Relaxed structures: Bi(0001) on TiO2(001) (anatase structure)

The metal film is strained to fit the substrate, and the learned potential PET-MAD placed it. DFT then relaxed the substrate's upper half and the film's two nearest planes, with the rest of the film rigid.

The strained film alone (42 Bi atoms), relaxed in r2SCAN+rVV10:
42
Lattice="-7.5513 0 0 -3.7757 -15.1026 0 0 0 32.1932" pbc="T T F"
Bi -5.782 -14.799 16.326
Bi -9.565 -12.644 16.322
Bi -5.789 -10.48 16.321
Bi -9.556 -8.327 16.327
Bi -5.793 -6.166 16.321
Bi -2.004 -4.012 16.329
Bi -5.794 -1.855 16.322
Bi -10.827 -14.799 18.017
Bi -7.054 -12.639 18.008
Bi -3.28 -10.485 18.009
Bi -7.05 -8.325 18.016
Bi -3.283 -6.169 18.008
Bi -7.05 -4.012 18.02
Bi -3.282 -1.853 18.007
Bi -8.328 -14.795 20.687
Bi -4.553 -12.638 20.687
Bi -8.328 -10.48 20.687
Bi -4.553 -8.323 20.687
Bi -8.328 -6.165 20.687
Bi -4.553 -4.008 20.687
Bi -0.777 -1.85 20.687
Bi -5.811 -14.795 22.299
Bi -9.587 -12.638 22.299
Bi -5.811 -10.48 22.299
Bi -9.587 -8.323 22.299
Bi -5.811 -6.165 22.299
Bi -2.036 -4.008 22.299
Bi -5.811 -1.85 22.299
Bi -10.845 -14.795 24.698
Bi -7.07 -12.638 24.698
Bi -3.294 -10.48 24.698
Bi -7.07 -8.323 24.698
Bi -3.294 -6.165 24.698
Bi -7.07 -4.008 24.698
Bi -3.294 -1.85 24.698
Bi -8.328 -14.795 26.311
Bi -4.553 -12.638 26.311
Bi -8.328 -10.48 26.311
Bi -4.553 -8.323 26.311
Bi -8.328 -6.165 26.311
Bi -4.553 -4.008 26.311
Bi -0.777 -1.85 26.311

The substrate's slab alone (64 O and 32 Ti atoms), relaxed in r2SCAN+rVV10:
96
Lattice="-7.5513 0 0 -3.7757 -15.1026 0 0 0 32.1932" pbc="T T F"
O -7.551 -13.416 5.5
O -3.775 -13.416 5.5
O -7.551 -9.641 5.5
O -3.775 -9.641 5.5
O -7.551 -5.865 5.5
O -3.775 -5.865 5.5
O -7.551 -2.09 5.5
O -3.775 -2.09 5.5
Ti -7.551 -15.066 6.056
Ti -3.775 -15.066 6.056
Ti -7.551 -11.29 6.056
Ti -3.775 -11.29 6.056
Ti -7.551 -7.514 6.056
Ti -3.775 -7.514 6.056
Ti -7.551 -3.739 6.056
Ti -3.775 -3.739 6.056
O -9.439 -11.521 6.418
O -5.663 -11.521 6.418
O -9.439 -7.745 6.418
O -5.663 -7.745 6.418
O -5.663 -3.97 6.418
O -1.887 -3.97 6.418
O -5.663 -0.194 6.418
O -1.887 -0.194 6.418
O -7.551 -15.011 7.98
O -3.775 -15.011 7.98
O -7.551 -11.235 7.98
O -3.775 -11.235 7.98
O -7.551 -7.46 7.98
O -3.775 -7.46 7.98
O -7.551 -3.684 7.98
O -3.775 -3.684 7.98
Ti -9.438 -11.36 8.373
Ti -5.662 -11.36 8.373
Ti -9.438 -7.584 8.373
Ti -5.662 -7.584 8.373
Ti -5.662 -3.809 8.373
Ti -1.887 -3.809 8.373
Ti -5.662 -0.033 8.373
Ti -1.887 -0.033 8.373
O -9.439 -13.215 8.784
O -5.663 -13.215 8.784
O -9.439 -9.439 8.784
O -5.663 -9.439 8.784
O -5.663 -5.663 8.784
O -1.888 -5.663 8.784
O -5.663 -1.888 8.784
O -1.888 -1.888 8.784
O -9.439 -11.327 10.367
O -5.663 -11.327 10.367
O -5.663 -7.551 10.367
O -1.888 -7.551 10.367
O -5.663 -3.776 10.367
O -1.888 -3.776 10.367
O -5.663 0 10.367
O -1.888 0 10.367
Ti -9.439 -13.248 10.777
Ti -5.663 -13.248 10.777
Ti -9.439 -9.473 10.777
Ti -5.663 -9.473 10.777
Ti -5.663 -5.697 10.777
Ti -1.888 -5.697 10.777
Ti -5.663 -1.921 10.777
Ti -1.888 -1.921 10.777
O -7.551 -13.123 11.169
O -3.776 -13.123 11.169
O -7.551 -9.348 11.169
O -3.776 -9.348 11.169
O -7.551 -5.572 11.169
O -3.776 -5.572 11.169
O -7.551 -1.796 11.169
O -3.776 -1.796 11.169
O -9.439 -13.41 12.731
O -5.663 -13.41 12.731
O -9.439 -9.634 12.731
O -5.663 -9.634 12.731
O -5.663 -5.859 12.731
O -1.888 -5.859 12.731
O -5.663 -2.083 12.731
O -1.887 -2.083 12.731
Ti -7.551 -13.18 13.093
Ti -3.775 -13.18 13.093
Ti -7.551 -9.404 13.093
Ti -3.775 -9.404 13.093
Ti -7.551 -5.628 13.093
Ti -3.775 -5.628 13.093
Ti -7.551 -1.853 13.093
Ti -3.775 -1.853 13.093
O -7.551 -11.53 13.649
O -3.775 -11.53 13.649
O -7.551 -7.755 13.649
O -3.775 -7.755 13.649
O -7.551 -3.979 13.649
O -3.775 -3.979 13.649
O -7.551 -0.203 13.649
O -3.775 -0.203 13.649

The strained film alone (42 Bi atoms), relaxed in r2SCAN+rVV10:
42
Lattice="-7.5513 0 0 -3.7757 -15.1026 0 0 0 32.1932" pbc="T T F"
Bi -5.681 -14.813 14.59
Bi -9.456 -12.656 14.59
Bi -5.681 -10.498 14.59
Bi -9.456 -8.341 14.59
Bi -5.681 -6.183 14.59
Bi -1.905 -4.026 14.59
Bi -5.681 -1.868 14.59
Bi -10.723 -14.813 16.283
Bi -6.947 -12.655 16.283
Bi -3.171 -10.498 16.283
Bi -6.947 -8.34 16.283
Bi -3.171 -6.183 16.283
Bi -6.947 -4.025 16.283
Bi -3.171 -1.868 16.283
Bi -8.234 -14.822 19.048
Bi -4.459 -12.665 19.048
Bi -8.234 -10.507 19.048
Bi -4.459 -8.35 19.048
Bi -8.234 -6.192 19.048
Bi -4.459 -4.035 19.048
Bi -0.683 -1.877 19.048
Bi -5.717 -14.822 20.66
Bi -9.493 -12.665 20.66
Bi -5.717 -10.507 20.66
Bi -9.493 -8.35 20.66
Bi -5.717 -6.192 20.66
Bi -1.942 -4.035 20.66
Bi -5.717 -1.877 20.66
Bi -10.752 -14.822 23.059
Bi -6.976 -12.665 23.059
Bi -3.2 -10.507 23.059
Bi -6.976 -8.35 23.059
Bi -3.2 -6.192 23.059
Bi -6.976 -4.035 23.059
Bi -3.2 -1.877 23.059
Bi -8.234 -14.822 24.672
Bi -4.459 -12.665 24.672
Bi -8.234 -10.507 24.672
Bi -4.459 -8.35 24.672
Bi -8.234 -6.192 24.672
Bi -4.459 -4.035 24.672
Bi -0.683 -1.877 24.672
